Relaxed structures: Fdd2 Sr3As4(110) on I4/m Ba2CaWO6(001)

1 cell of Sr3As4(110) on 2 of Ba2CaWO6(001), with [001] along [100]; the film is strained by +1.9% and −1.0% in the plane and −0.1% along its normal. The learned potential PET-MAD placed the film on the substrate, for up to three pairs of terminations. DFT then relaxed up to 6 Å on each side of the interface, with the rest of the substrate held and the rest of the film rigid, and the same atoms of each slab alone.

The interface (32 As, 20 Ba, 10 Ca, 60 O, 24 Sr and 10 W atoms), relaxed in r2SCAN+rVV10:
156
Lattice="5.9248 0 0 0 11.8495 0 0 0 57.6" pbc="T T F"
O 0.256 5.586 7.169
O 0.256 11.511 7.169
O 2.94 3.073 7.52
Ba 5.882 3.109 7.459
Ba 2.755 5.875 7.47
O 2.94 8.998 7.52
Ba 5.882 9.034 7.459
Ba 2.755 11.8 7.47
Ca 5.881 0.01 9.396
O 4.086 1.411 9.373
O 1.399 1.8 9.388
W 2.94 2.955 9.435
Ca 5.881 5.935 9.396
O 4.086 7.336 9.373
O 1.399 7.724 9.388
W 2.94 8.879 9.435
O 4.487 4.112 9.5
O 4.487 10.037 9.5
O 1.785 4.493 9.554
O 1.785 10.418 9.554
O 2.956 2.867 11.365
O 2.956 8.792 11.365
Ba 2.966 0.006 11.589
Ba 0.012 2.97 11.582
Ba 2.966 5.931 11.589
Ba 0.012 8.895 11.582
O 5.916 0.013 11.726
O 5.916 5.938 11.726
W 0 0 13.646
O 1.396 1.32 13.646
O 4.605 1.396 13.646
Ca 2.962 2.962 13.646
O 1.32 4.529 13.646
O 4.529 4.605 13.646
W 0 5.925 13.646
O 1.396 7.245 13.646
O 4.605 7.321 13.646
Ca 2.962 8.887 13.646
O 1.32 10.453 13.646
O 4.529 10.53 13.646
O 0 0 15.567
O 0 5.925 15.567
Ba 2.962 0 15.741
Ba 0 2.962 15.741
Ba 2.962 5.925 15.741
Ba 0 8.887 15.741
O 2.962 2.962 15.915
O 2.962 8.887 15.915
Ca 0 0 17.836
O 1.566 1.643 17.836
O 4.282 1.566 17.836
W 2.962 2.962 17.836
O 4.359 4.282 17.836
O 1.643 4.359 17.836
Ca 0 5.925 17.836
O 4.282 7.491 17.836
O 1.566 7.567 17.836
W 2.962 8.887 17.836
O 4.359 10.207 17.836
O 1.643 10.283 17.836
O 2.962 2.962 19.758
O 2.962 8.887 19.758
Ba 2.962 0 19.932
Ba 0 2.962 19.932
Ba 2.962 5.925 19.932
Ba 0 8.887 19.932
O 0 0 20.106
O 0 5.925 20.106
O 4.507 4.598 21.902
O 4.517 10.467 21.872
Ca 2.939 2.941 21.974
O 1.309 4.528 21.994
W 5.888 5.899 22.04
Ca 2.958 8.872 22.038
O 1.332 10.429 21.994
W 5.895 11.786 22.035
O 1.335 1.299 22.102
O 4.561 1.329 22.051
O 1.369 7.244 22.147
O 4.59 7.32 22.056
O 5.795 11.574 23.947
Ba 5.886 3.024 24.008
O 5.821 5.799 23.962
Ba 2.955 11.836 23.978
O 3.216 3.265 24.148
Ba 2.899 5.852 24.128
Ba 5.903 8.766 24.129
O 3.228 9.247 24.48
O 1.561 1.63 25.35
O 4.227 1.491 25.896
W 2.939 2.861 25.963
O 1.637 4.284 26.045
O 4.254 7.436 25.989
O 1.566 7.445 26.063
Ca 0.137 0.216 26.203
W 2.875 8.689 26.239
O 1.6 10.167 26.357
Ca 5.862 5.763 26.492
O 4.176 4.097 26.651
O 3.682 9.306 27.778
As 1.745 1.907 28.164
Sr 2.971 4.724 28.742
Sr 1.996 10.705 28.832
As 1.569 7.519 29.536
As 0.038 5.589 29.581
As 3.408 1.544 29.843
Sr 4.585 8.321 30.227
Sr 0.261 2.396 30.734
As 0.033 10.898 31.334
As 3.192 3.275 31.649
As 1.691 9.041 31.588
Sr 1.498 5.947 32.472
Sr 2.966 0.051 32.572
As 1.563 2.859 33.47
As 4.51 6.734 33.511
Sr 4.481 3.653 34.416
Sr 0.02 9.544 34.37
As 4.639 0.503 35.286
As 0.192 6.365 35.342
As 3.021 10.47 35.337
Sr 1.664 1.284 36.294
Sr 3.143 7.21 36.296
As 4.639 2.071 37.31
As 3.021 3.95 37.252
As 0.192 8.059 37.251
Sr 0.022 4.879 38.223
Sr 4.483 10.765 38.173
As 4.506 7.685 39.082
As 1.547 11.576 39.224
Sr 2.983 2.536 40.084
Sr 1.518 8.495 40.129
As 1.676 5.345 41
As 0.059 3.463 41.05
As 3.155 11.207 41.055
Sr 0.18 0.202 42.009
Sr 4.627 6.126 42.008
As 3.155 1.051 42.964
As 1.677 6.913 43.024
As 0.058 8.792 42.966
Sr 1.52 3.757 43.887
Sr 2.985 9.721 43.937
As 1.544 0.677 44.796
As 4.51 4.569 44.938
Sr 4.471 1.497 45.845
Sr 0.011 7.335 45.777
As 0.24 4.189 46.73
As 4.655 10.18 46.744
As 2.954 8.34 46.884
Sr 1.664 11.107 47.574
Sr 3.207 4.985 47.736
As 0.378 5.863 48.65
As 3.104 1.736 48.744
As 4.594 11.592 48.876
Sr 4.553 8.363 49.448
Sr 0.021 2.757 49.582
As 4.693 5.477 50.43

The strained slab of Fdd2 Sr3As4(110) alone (32 As and 24 Sr atoms), relaxed in r2SCAN+rVV10:
56
Lattice="5.9248 0 0 0 11.8495 0 0 0 35.84" pbc="T T F"
As 1.689 1.897 6.657
Sr 2.964 4.607 7.486
Sr 1.57 10.883 7.613
As 1.604 7.629 8.191
As 0.13 5.634 8.307
As 3.331 1.531 8.386
Sr 0.24 2.403 9.362
Sr 4.622 8.124 9.478
As 5.91 10.887 10.181
As 1.685 9.054 10.323
As 3.168 3.167 10.355
Sr 1.506 5.868 11.206
Sr 2.962 0.071 11.289
As 1.521 2.845 12.203
As 4.502 6.696 12.267
Sr 0.012 9.505 13.126
Sr 4.473 3.615 13.172
As 4.631 0.465 14.042
As 0.184 6.326 14.097
As 3.013 10.431 14.093
Sr 1.656 1.245 15.05
Sr 3.135 7.171 15.052
As 3.013 3.911 16.008
As 0.184 8.02 16.007
As 4.631 2.032 16.066
Sr 4.475 10.726 16.929
Sr 0.014 4.84 16.979
As 4.498 7.646 17.838
As 1.539 11.538 17.98
Sr 2.974 2.497 18.839
Sr 1.51 8.456 18.885
As 0.051 3.424 19.806
As 1.668 5.307 19.756
As 3.147 11.168 19.811
Sr 0.172 0.164 20.765
Sr 4.619 6.087 20.763
As 3.147 1.012 21.72
As 0.05 8.753 21.722
As 1.669 6.874 21.779
Sr 1.512 3.719 22.643
Sr 2.977 9.683 22.693
As 1.536 0.639 23.552
As 4.502 4.53 23.694
Sr 0.004 7.296 24.532
Sr 4.463 1.458 24.601
As 0.232 4.15 25.486
As 4.647 10.141 25.5
As 2.946 8.301 25.64
Sr 1.656 11.068 26.329
Sr 3.199 4.946 26.492
As 0.37 5.825 27.406
As 3.096 1.698 27.5
As 4.586 11.553 27.632
Sr 4.545 8.324 28.204
Sr 0.013 2.719 28.338
As 4.685 5.438 29.186

The interface (32 As, 20 Ba, 10 Ca, 60 O, 24 Sr and 10 W atoms), relaxed in r2SCAN+rVV10:
156
Lattice="5.9248 0 0 0 11.8495 0 0 0 57.6" pbc="T T F"
Ca 2.965 2.96 7.118
Ca 2.965 8.885 7.118
O 1.341 1.306 7.289
O 4.62 1.337 7.298
O 1.31 4.583 7.305
O 4.59 4.616 7.305
O 1.341 7.23 7.289
O 4.62 7.261 7.298
O 1.31 10.508 7.305
O 4.59 10.54 7.305
W 0.003 0 7.507
W 0.003 5.924 7.507
O 0.006 0.006 9.313
Ba 2.967 0 9.284
Ba 0.004 2.962 9.281
O 0.006 5.931 9.313
Ba 2.967 5.925 9.284
Ba 0.004 8.887 9.281
O 2.962 2.955 9.47
O 2.962 8.88 9.47
O 4.269 1.552 11.435
O 1.556 1.654 11.433
W 2.962 2.96 11.406
O 4.37 4.267 11.426
O 1.655 4.366 11.429
O 4.269 7.476 11.435
O 1.556 7.578 11.433
W 2.962 8.885 11.406
O 4.37 10.191 11.426
O 1.655 10.291 11.429
Ca 0 5.922 11.513
Ca 0 11.847 11.513
O 2.962 2.962 13.355
O 2.962 8.887 13.355
Ba 2.962 0 13.529
Ba 0 2.962 13.529
Ba 2.962 5.925 13.529
Ba 0 8.887 13.529
O 0 0 13.703
O 0 5.925 13.703
W 0 0 15.625
O 1.396 1.32 15.625
O 4.605 1.396 15.625
Ca 2.962 2.962 15.625
O 1.32 4.529 15.625
O 4.529 4.605 15.625
W 0 5.925 15.625
O 1.396 7.245 15.625
O 4.605 7.321 15.625
Ca 2.962 8.887 15.625
O 1.32 10.453 15.625
O 4.529 10.53 15.625
O 0 0 17.546
O 0 5.925 17.546
Ba 2.962 0 17.72
Ba 0 2.962 17.72
Ba 2.962 5.925 17.72
Ba 0 8.887 17.72
O 2.962 2.962 17.894
O 2.962 8.887 17.894
Ca 0 0 19.815
O 1.566 1.643 19.815
O 4.282 1.566 19.815
W 2.962 2.962 19.815
O 4.359 4.282 19.815
O 1.643 4.359 19.815
Ca 0 5.925 19.815
O 4.282 7.491 19.815
O 1.566 7.567 19.815
W 2.962 8.887 19.815
O 4.359 10.207 19.815
O 1.643 10.283 19.815
O 2.941 2.964 21.742
O 2.938 8.912 21.735
Ba 2.958 0.007 21.888
Ba 5.919 2.948 21.885
Ba 2.976 5.91 21.853
Ba 0.008 8.91 21.884
O 0.097 5.822 22.051
O 0.08 11.805 22.094
O 4.593 7.292 23.772
O 4.581 1.379 23.911
O 4.579 4.518 23.933
O 1.38 1.34 24.029
W 0.021 5.924 23.967
O 1.394 7.26 23.996
O 4.55 10.509 23.973
W 0.001 11.841 24.037
Ca 2.949 2.937 24.078
O 1.359 4.544 24.12
Ca 2.988 8.893 24.053
O 1.345 10.465 24.128
Ba 3.076 5.992 25.799
O 5.7 6.013 25.824
O 5.812 0.096 25.918
Ba 5.787 2.963 25.919
Ba 5.912 8.833 26.037
Ba 2.993 11.843 25.982
O 3.26 8.808 26.375
O 3.131 2.658 26.504
As 1.273 5.825 28.29
Sr 3.004 8.657 28.719
Sr 2.364 2.942 28.752
As 1.7 11.636 29.438
As 0.175 9.66 29.515
As 3.213 5.693 29.775
Sr 4.707 0.254 30.769
Sr 0.122 6.261 30.92
As 0.052 3 31.376
As 1.748 1.185 31.56
As 3.112 7.25 31.733
Sr 1.51 9.883 32.485
Sr 2.972 4.056 32.6
As 1.534 6.859 33.603
As 4.52 10.716 33.583
Sr 0.031 1.676 34.442
Sr 4.492 7.635 34.488
As 3.032 2.602 35.409
As 4.649 4.485 35.359
As 0.203 10.347 35.414
Sr 1.675 5.265 36.366
Sr 3.154 11.191 36.368
As 0.203 0.191 37.323
As 3.031 7.931 37.325
As 4.65 6.052 37.383
Sr 4.494 2.897 38.246
Sr 0.033 8.861 38.296
As 4.517 11.666 39.155
As 1.558 3.708 39.297
Sr 1.529 0.627 40.202
Sr 2.993 6.518 40.156
As 3.166 3.339 41.128
As 0.07 7.444 41.123
As 1.687 9.327 41.072
Sr 0.191 4.184 42.082
Sr 4.638 10.107 42.08
As 0.069 0.923 43.039
As 3.166 5.033 43.037
As 1.687 10.894 43.096
Sr 2.995 1.853 44.009
Sr 1.531 7.739 43.959
As 1.555 4.659 44.868
As 4.521 8.55 45.01
Sr 0.022 11.317 45.849
Sr 4.482 5.478 45.917
As 4.666 2.312 46.817
As 0.251 8.171 46.803
As 2.965 0.472 46.957
Sr 1.675 3.239 47.646
Sr 3.217 8.966 47.808
As 0.389 9.845 48.722
As 3.115 5.718 48.817
As 4.604 3.724 48.948
Sr 4.564 0.495 49.521
Sr 0.031 6.739 49.654
As 4.704 9.458 50.502
